Relaxed point defects in AgVO3 (Cm)

Each is one defect in a periodic cell, named by the atoms that it adds and removes. Nearby atoms may have rearranged, and its site needn't be the most stable one. Unless it was free, the lattice is the bulk crystal's, which may come from another functional.

One Ag vacancy (Ag15O48V16, net moment 1 μB), relaxed in r2SCAN:
79
Lattice="-9.0528 -5.3292 0.0014 -16.0824 -3.5528 -7.7493 2.0232 -7.1055 -7.7521" pbc="T T T"
V -20.237 -14.207 -14.836
O -15.498 -10.667 -13.48
V -17.137 -10.658 -13.24
O -19.671 -14.205 -12.778
O -17.483 -12.429 -12.749
Ag -14.018 -12.435 -12.681
Ag -14.031 -8.883 -12.691
V -19.964 -12.44 -12.223
V -10.93 -10.654 -12.224
O -21.604 -12.424 -11.971
O -12.56 -10.656 -11.943
O -17.225 -10.659 -11.09
O -8.079 -8.858 -11.121
O -19.283 -12.453 -10.712
O -10.207 -10.633 -10.728
O -15.209 -8.987 -10.655
O -19.224 -8.871 -10.722
V -16.932 -12.419 -10.589
O -15.205 -12.332 -10.645
V -7.847 -10.649 -10.632
V -16.939 -8.892 -10.585
Ag -4.797 -8.846 -9.903
Ag -13.847 -7.146 -9.911
Ag -14.098 -10.652 -9.708
O -8.138 -10.637 -8.977
O -17.236 -8.793 -8.971
O -8.198 -7.184 -8.981
O -12.954 -9.02 -8.724
O -3.898 -6.957 -8.734
O -12.892 -5.339 -8.735
Ag -10.672 -10.646 -8.546
Ag -19.658 -8.914 -8.516
Ag -10.604 -7.07 -8.5
Ag -7.162 -12.436 -7.81
Ag -7.129 -8.845 -7.843
Ag -16.161 -7.139 -7.838
V -4.184 -7.1 -7.052
V -13.194 -5.336 -7.082
O -5.842 -10.633 -7.007
V -13.235 -8.881 -7.04
O -10.762 -8.879 -7.033
O -19.814 -7.117 -7.023
O -1.712 -7.101 -7.045
O -14.883 -5.358 -6.995
O -10.796 -5.317 -7.009
O -14.885 -8.823 -6.921
O -5.833 -7.157 -6.94
O -3.818 -8.873 -6.668
O -12.864 -7.112 -6.65
O -3.868 -5.327 -6.561
O -12.919 -3.553 -6.627
O -8.448 -8.896 -5.741
O -17.497 -7.077 -5.734
O -8.485 -5.33 -5.7
V -10.083 -8.893 -5.488
V -19.131 -7.093 -5.479
V -10.1 -5.325 -5.46
O -12.622 -8.874 -5.008
O -10.435 -7.117 -4.972
Ag -7.007 -7.051 -4.998
O -3.57 -7.114 -5.013
O -12.63 -5.33 -5.001
O -1.384 -5.334 -5.007
Ag -7.011 -3.6 -4.981
O -10.422 -3.537 -4.973
V -12.922 -7.102 -4.456
V -3.876 -5.328 -4.469
O -14.562 -7.114 -4.201
O -5.502 -5.33 -4.164
O -1.04 -3.57 -3.37
O -10.144 -5.329 -3.348
O -8.164 -7.104 -2.967
O -8.179 -3.547 -2.956
O -12.235 -7.12 -2.948
V -9.853 -7.111 -2.886
Ag -6.857 -5.327 -2.13
O -1.085 -1.801 -1.228
O -5.86 -3.552 -0.986
Ag -3.583 -1.779 -0.76
